Relaxed surfaces of ZnTiN2 (Pna21)

Miller indices refer to the conventional cell with roughly a = 5.7 Å, b = 6.5 Å, c = 5.2 Å. A slab's termination, or an adsorbate's site, needn't be the most stable one. Unless it was free, the lattice is the bulk crystal's, which may come from another functional.

A (100) slab with CO added as an adsorbate (1 C, 32 N, 1 O, 16 Ti and 16 Zn atoms), relaxed in r2SCAN+rVV10 with the first 32 atoms held:
66
Lattice="5.1726 6.5112 0 -5.1726 6.5112 0 0 0 24.1667" pbc="T T F"
Ti -2.567 8.923 6.144
Ti 2.605 8.923 6.144
N -0.771 2.468 6.185
N -0.533 5.609 6.192
N -0.771 8.979 6.185
N -0.533 12.12 6.192
Zn -2.41 5.657 6.509
Zn 2.763 5.657 6.509
Zn -0.014 0.795 7.009
N 1.93 3.949 6.972
Ti -0.048 4.079 7.018
Zn -0.014 7.306 7.009
N 1.93 10.46 6.972
Ti -0.048 10.59 7.018
N -3.15 7.396 7.085
N 2.023 7.396 7.085
N -0.556 4.146 8.922
N -0.556 10.657 8.922
Zn -2.583 4.064 8.976
Zn 2.59 4.064 8.976
N -0.695 7.297 9.019
N 4.478 7.297 9.019
Ti -2.602 7.373 8.976
Ti 2.571 7.373 8.976
N -3.263 5.789 9.799
N 1.91 5.789 9.799
Zn -0.02 2.476 9.909
Ti -0.026 5.713 9.858
Zn -0.02 8.987 9.909
Ti -0.026 12.224 9.858
N -3.154 8.914 9.953
N 2.019 8.914 9.953
N -0.56 5.659 11.716
Zn 2.569 5.706 11.729
N -0.561 12.178 11.716
Zn -2.596 5.753 11.766
Ti -2.584 8.937 11.812
Ti 2.556 8.993 11.784
N -0.686 2.526 11.857
N -0.667 9.026 11.875
N 1.956 7.403 12.627
N 1.854 10.58 12.612
Zn 0.043 0.839 12.704
N 1.958 3.992 12.652
Ti 0.013 4.104 12.691
Ti -0.041 10.622 12.701
Zn -0.086 7.288 12.808
N -3.092 7.409 12.877
Ti 2.557 7.263 14.436
N -0.634 4.231 14.454
Zn 2.642 4.014 14.607
Zn -2.656 4.191 14.553
N 4.486 7.116 14.588
N -0.504 10.579 14.629
Ti -2.681 7.409 14.782
N -0.739 7.24 14.925
N 1.859 5.716 15.181
Zn 0.291 8.857 15.266
N 2.232 8.874 15.384
N -3.4 5.808 15.479
Ti -0.047 12.185 15.522
Ti 0.105 5.51 15.581
N 1.843 2.533 15.723
Zn -0.996 2.326 15.766
C 0.766 2.944 16.358
O 0.621 4.115 16.95

A (100) slab with CO added as an adsorbate (1 C, 32 N, 1 O, 16 Ti and 16 Zn atoms), relaxed in r2SCAN+rVV10 with the first 32 atoms held:
66
Lattice="5.1726 6.5112 0 -5.1726 6.5112 0 0 0 24.1667" pbc="T T F"
Ti -2.567 8.923 6.144
Ti 2.605 8.923 6.144
N -0.771 2.468 6.185
N -0.533 5.609 6.192
N -0.771 8.979 6.185
N -0.533 12.12 6.192
Zn -2.41 5.657 6.509
Zn 2.763 5.657 6.509
Zn -0.014 0.795 7.009
N 1.93 3.949 6.972
Ti -0.048 4.079 7.018
Zn -0.014 7.306 7.009
N 1.93 10.46 6.972
Ti -0.048 10.59 7.018
N -3.15 7.396 7.085
N 2.023 7.396 7.085
N -0.556 4.146 8.922
N -0.556 10.657 8.922
Zn -2.583 4.064 8.976
Zn 2.59 4.064 8.976
N -0.695 7.297 9.019
N 4.478 7.297 9.019
Ti -2.602 7.373 8.976
Ti 2.571 7.373 8.976
N -3.263 5.789 9.799
N 1.91 5.789 9.799
Zn -0.02 2.476 9.909
Ti -0.026 5.713 9.858
Zn -0.02 8.987 9.909
Ti -0.026 12.224 9.858
N -3.154 8.914 9.953
N 2.019 8.914 9.953
N -0.555 5.655 11.728
Zn 2.575 5.725 11.743
N -0.56 12.17 11.711
Zn -2.597 5.735 11.76
Ti -2.603 8.943 11.807
Ti 2.567 9.006 11.79
N -0.671 2.549 11.88
N -0.668 9.045 11.881
N 1.869 4.029 12.607
Zn 0.048 0.809 12.683
Ti -0.036 4.126 12.735
Zn -0.031 7.318 12.737
N 2.005 7.422 12.669
Ti 0.015 10.634 12.7
N 1.923 10.57 12.676
N -3.104 7.387 12.776
Zn 2.657 3.844 14.47
Ti 2.615 7.427 14.495
N 4.537 7.227 14.626
N -0.546 10.636 14.565
N -0.536 4.177 14.68
Ti -2.655 7.259 14.728
Zn -2.623 4.132 14.771
N -0.625 7.151 14.815
Zn 0.168 2.407 15.227
N 1.973 5.666 15.21
Zn 0.177 8.906 15.213
N 2.075 8.862 15.413
N -3.123 8.825 15.477
N -3.476 5.734 15.599
Ti -0.148 12.189 15.599
Ti 0.088 5.652 15.654
C 2.163 5.624 16.555
O 3.352 5.609 17.021

A (100) slab with CO added as an adsorbate (1 C, 32 N, 1 O, 16 Ti and 16 Zn atoms), relaxed in r2SCAN+rVV10 with the first 32 atoms held:
66
Lattice="5.1726 6.5112 0 -5.1726 6.5112 0 0 0 24.1667" pbc="T T F"
Ti -2.567 8.923 6.144
Ti 2.605 8.923 6.144
N -0.771 2.468 6.185
N -0.533 5.609 6.192
N -0.771 8.979 6.185
N -0.533 12.12 6.192
Zn -2.41 5.657 6.509
Zn 2.763 5.657 6.509
Zn -0.014 0.795 7.009
N 1.93 3.949 6.972
Ti -0.048 4.079 7.018
Zn -0.014 7.306 7.009
N 1.93 10.46 6.972
Ti -0.048 10.59 7.018
N -3.15 7.396 7.085
N 2.023 7.396 7.085
N -0.556 4.146 8.922
N -0.556 10.657 8.922
Zn -2.583 4.064 8.976
Zn 2.59 4.064 8.976
N -0.695 7.297 9.019
N 4.478 7.297 9.019
Ti -2.602 7.373 8.976
Ti 2.571 7.373 8.976
N -3.263 5.789 9.799
N 1.91 5.789 9.799
Zn -0.02 2.476 9.909
Ti -0.026 5.713 9.858
Zn -0.02 8.987 9.909
Ti -0.026 12.224 9.858
N -3.154 8.914 9.953
N 2.019 8.914 9.953
N -0.568 5.663 11.701
N -0.565 12.181 11.717
Zn -2.602 5.742 11.759
Zn 2.568 5.735 11.752
Ti -2.622 8.943 11.829
Ti 2.564 8.966 11.8
N -0.674 2.528 11.871
N -0.69 9.071 11.86
N 1.915 4.039 12.649
Zn -0.012 0.811 12.731
Ti 0.01 4.123 12.668
Zn 0.017 7.34 12.655
N 2.042 7.409 12.73
N 1.884 10.567 12.667
Ti -0.035 10.651 12.699
N -3.156 7.369 12.793
Zn -2.471 3.792 14.499
N -0.529 4.133 14.534
N -0.609 7.268 14.574
N -0.591 10.743 14.594
Zn 2.488 4.118 14.693
Ti -2.586 7.291 14.702
Ti 2.419 7.328 14.687
N 4.435 7.255 14.741
Zn 0.225 2.408 15.182
Zn 0.093 8.981 15.195
N -3.047 8.857 15.435
N 1.963 8.881 15.51
Ti -0.141 5.713 15.573
N 1.773 5.759 15.58
Ti -0.271 12.228 15.637
N -3.613 5.789 16.163
C -2.324 5.76 16.241
O -1.467 5.375 17.115

A (100) slab with CO added as an adsorbate (1 C, 32 N, 1 O, 16 Ti and 16 Zn atoms), relaxed in r2SCAN+rVV10 with the first 32 atoms held:
66
Lattice="5.1726 6.5112 0 -5.1726 6.5112 0 0 0 24.1667" pbc="T T F"
Ti -2.567 8.923 6.144
Ti 2.605 8.923 6.144
N -0.771 2.468 6.185
N -0.533 5.609 6.192
N -0.771 8.979 6.185
N -0.533 12.12 6.192
Zn -2.41 5.657 6.509
Zn 2.763 5.657 6.509
Zn -0.014 0.795 7.009
N 1.93 3.949 6.972
Ti -0.048 4.079 7.018
Zn -0.014 7.306 7.009
N 1.93 10.46 6.972
Ti -0.048 10.59 7.018
N -3.15 7.396 7.085
N 2.023 7.396 7.085
N -0.556 4.146 8.922
N -0.556 10.657 8.922
Zn -2.583 4.064 8.976
Zn 2.59 4.064 8.976
N -0.695 7.297 9.019
N 4.478 7.297 9.019
Ti -2.602 7.373 8.976
Ti 2.571 7.373 8.976
N -3.263 5.789 9.799
N 1.91 5.789 9.799
Zn -0.02 2.476 9.909
Ti -0.026 5.713 9.858
Zn -0.02 8.987 9.909
Ti -0.026 12.224 9.858
N -3.154 8.914 9.953
N 2.019 8.914 9.953
N -0.567 5.661 11.714
N -0.566 12.171 11.714
Zn -2.606 5.734 11.759
Zn 2.567 5.735 11.758
Ti -2.614 8.969 11.809
Ti 2.563 8.97 11.809
N -0.674 2.536 11.865
N -0.679 9.04 11.86
N 1.893 4.044 12.646
N 1.894 10.554 12.649
Zn 0.004 0.815 12.685
Ti -0.013 4.12 12.69
Zn 0.007 7.322 12.69
N 2.033 7.405 12.748
Ti -0.016 10.622 12.682
N -3.143 7.403 12.751
N -0.558 4.143 14.579
N -0.564 10.642 14.566
Zn -2.595 4.051 14.662
Zn 2.577 4.062 14.66
N -0.648 7.215 14.691
N 4.517 7.225 14.69
Ti -2.623 7.348 14.654
Ti 2.538 7.338 14.655
Zn 0.19 2.409 15.164
Zn 0.184 8.922 15.165
N -3.327 5.732 15.499
Ti 0.011 5.673 15.521
N 1.807 5.728 15.485
N -3.107 8.877 15.483
N 2.058 8.867 15.485
Ti 0.035 12.183 15.482
C -0.561 12.196 17.662
O 4.305 5.726 18.742

A (100) slab (32 N, 16 Ti and 16 Zn atoms), relaxed in r2SCAN+rVV10 with the first 32 atoms held:
64
Lattice="5.1726 6.5112 0 -5.1726 6.5112 0 0 0 24.1667" pbc="T T F"
Ti -2.567 8.923 6.144
Ti 2.605 8.923 6.144
N -0.771 2.468 6.185
N -0.533 5.609 6.192
N -0.771 8.979 6.185
N -0.533 12.12 6.192
Zn -2.41 5.657 6.509
Zn 2.763 5.657 6.509
Zn -0.014 0.795 7.009
N 1.93 3.949 6.972
Ti -0.048 4.079 7.018
Zn -0.014 7.306 7.009
N 1.93 10.46 6.972
Ti -0.048 10.59 7.018
N -3.15 7.396 7.085
N 2.023 7.396 7.085
N -0.556 4.146 8.922
N -0.556 10.657 8.922
Zn -2.583 4.064 8.976
Zn 2.59 4.064 8.976
N -0.695 7.297 9.019
N 4.478 7.297 9.019
Ti -2.602 7.373 8.976
Ti 2.571 7.373 8.976
N -3.263 5.789 9.799
N 1.91 5.789 9.799
Zn -0.02 2.476 9.909
Ti -0.026 5.713 9.858
Zn -0.02 8.987 9.909
Ti -0.026 12.224 9.858
N -3.154 8.914 9.953
N 2.019 8.914 9.953
N -0.567 5.658 11.713
N -0.568 12.169 11.713
Zn -2.607 5.731 11.757
Zn 2.565 5.731 11.758
Ti -2.613 8.968 11.809
Ti 2.56 8.968 11.809
N -0.676 2.533 11.867
N -0.676 9.044 11.867
N 1.892 4.041 12.647
N 1.892 10.552 12.647
Zn 0.003 0.808 12.692
Ti -0.015 4.117 12.692
Zn 0.003 7.319 12.692
N -3.144 7.401 12.745
N 2.029 7.401 12.745
Ti -0.016 10.628 12.691
N -0.563 4.14 14.582
Ti -2.636 7.333 14.65
Ti 2.537 7.333 14.65
N -0.563 10.651 14.582
Zn -2.6 4.049 14.659
Zn 2.572 4.049 14.659
N -0.658 7.204 14.695
N 4.515 7.204 14.696
Zn 0.176 2.401 15.16
Zn 0.176 8.912 15.159
N -3.359 5.722 15.482
Ti 0.017 5.667 15.523
N 1.814 5.722 15.482
N -3.12 8.863 15.477
N 2.053 8.863 15.477
Ti 0.017 12.178 15.523

A (100) slab (32 N, 16 Ti and 16 Zn atoms), relaxed in HSE06+D4 with the first 32 atoms held:
64
Lattice="5.1726 6.5112 0 -5.1726 6.5112 0 0 0 24.1667" pbc="T T F"
Ti -2.567 8.923 6.144
Ti 2.605 8.923 6.144
N -0.771 2.468 6.185
N -0.533 5.609 6.192
N -0.771 8.979 6.185
N -0.533 12.12 6.192
Zn -2.41 5.657 6.509
Zn 2.763 5.657 6.509
Zn -0.014 0.795 7.009
N 1.93 3.949 6.972
Ti -0.048 4.079 7.018
Zn -0.014 7.306 7.009
N 1.93 10.46 6.972
Ti -0.048 10.59 7.018
N -3.15 7.396 7.085
N 2.023 7.396 7.085
N -0.556 4.146 8.922
N -0.556 10.657 8.922
Zn -2.583 4.064 8.976
Zn 2.59 4.064 8.976
N -0.695 7.297 9.019
N 4.478 7.297 9.019
Ti -2.602 7.373 8.976
Ti 2.571 7.373 8.976
N -3.263 5.789 9.799
N 1.91 5.789 9.799
Zn -0.02 2.476 9.909
Ti -0.026 5.713 9.858
Zn -0.02 8.987 9.909
Ti -0.026 12.224 9.858
N -3.154 8.914 9.953
N 2.019 8.914 9.953
N -0.556 5.646 11.693
N -0.556 12.157 11.693
Zn -2.604 5.733 11.751
Zn 2.568 5.733 11.751
Ti -2.612 8.971 11.793
Ti 2.561 8.971 11.793
N -0.692 2.546 11.867
N -0.692 9.057 11.867
N 1.877 4.028 12.611
N 1.877 10.539 12.611
Zn 0.005 0.81 12.665
Ti -0.012 4.114 12.663
Zn 0.005 7.322 12.665
N -3.134 7.42 12.726
N 2.038 7.42 12.726
Ti -0.012 10.625 12.663
N -0.552 4.155 14.539
N -0.552 10.666 14.539
Zn -2.599 4.049 14.622
Zn 2.574 4.049 14.622
Ti -2.631 7.345 14.617
Ti 2.542 7.345 14.617
N -0.664 7.204 14.675
N 4.508 7.204 14.675
Zn 0.174 2.406 15.134
Zn 0.174 8.918 15.134
N -3.369 5.739 15.429
N 1.804 5.739 15.429
N -3.114 8.854 15.435
N 2.058 8.854 15.435
Ti 0.029 5.676 15.464
Ti 0.029 12.187 15.464

A (100) slab with CO added as an adsorbate (1 C, 32 N, 1 O, 16 Ti and 16 Zn atoms), relaxed in HSE06+D4 with the first 32 atoms held:
66
Lattice="5.1726 6.5112 0 -5.1726 6.5112 0 0 0 24.1667" pbc="T T F"
Ti -2.567 8.923 6.144
Ti 2.605 8.923 6.144
N -0.771 2.468 6.185
N -0.533 5.609 6.192
N -0.771 8.979 6.185
N -0.533 12.12 6.192
Zn -2.41 5.657 6.509
Zn 2.763 5.657 6.509
Zn -0.014 0.795 7.009
N 1.93 3.949 6.972
Ti -0.048 4.079 7.018
Zn -0.014 7.306 7.009
N 1.93 10.46 6.972
Ti -0.048 10.59 7.018
N -3.15 7.396 7.085
N 2.023 7.396 7.085
N -0.556 4.146 8.922
N -0.556 10.657 8.922
Zn -2.583 4.064 8.976
Zn 2.59 4.064 8.976
N -0.695 7.297 9.019
N 4.478 7.297 9.019
Ti -2.602 7.373 8.976
Ti 2.571 7.373 8.976
N -3.263 5.789 9.799
N 1.91 5.789 9.799
Zn -0.02 2.476 9.909
Ti -0.026 5.713 9.858
Zn -0.02 8.987 9.909
Ti -0.026 12.224 9.858
N -3.154 8.914 9.953
N 2.019 8.914 9.953
N -0.551 5.645 11.693
Zn 2.572 5.709 11.722
N -0.548 12.165 11.696
Zn -2.595 5.753 11.761
Ti -2.584 8.943 11.797
Ti 2.558 8.995 11.766
N -0.701 2.539 11.857
N -0.683 9.039 11.874
N 1.941 3.98 12.614
N 1.966 7.422 12.609
N 1.841 10.565 12.576
Zn 0.045 0.844 12.685
Ti 0.013 4.103 12.665
Ti -0.034 10.619 12.671
Zn -0.086 7.286 12.779
N -3.081 7.431 12.864
N -0.63 4.254 14.409
Ti 2.555 7.27 14.404
Zn -2.658 4.182 14.517
Zn 2.638 4.023 14.568
N 4.468 7.102 14.568
N -0.495 10.594 14.584
Ti -2.673 7.412 14.752
N -0.75 7.233 14.91
N 1.839 5.734 15.116
Zn 0.283 8.858 15.242
N 2.23 8.86 15.348
N -3.409 5.823 15.425
Ti 0.112 5.51 15.53
Ti -0.034 12.185 15.464
Zn -0.995 2.326 15.737
N 1.849 2.526 15.681
C 0.777 2.947 16.309
O 0.646 4.123 16.885
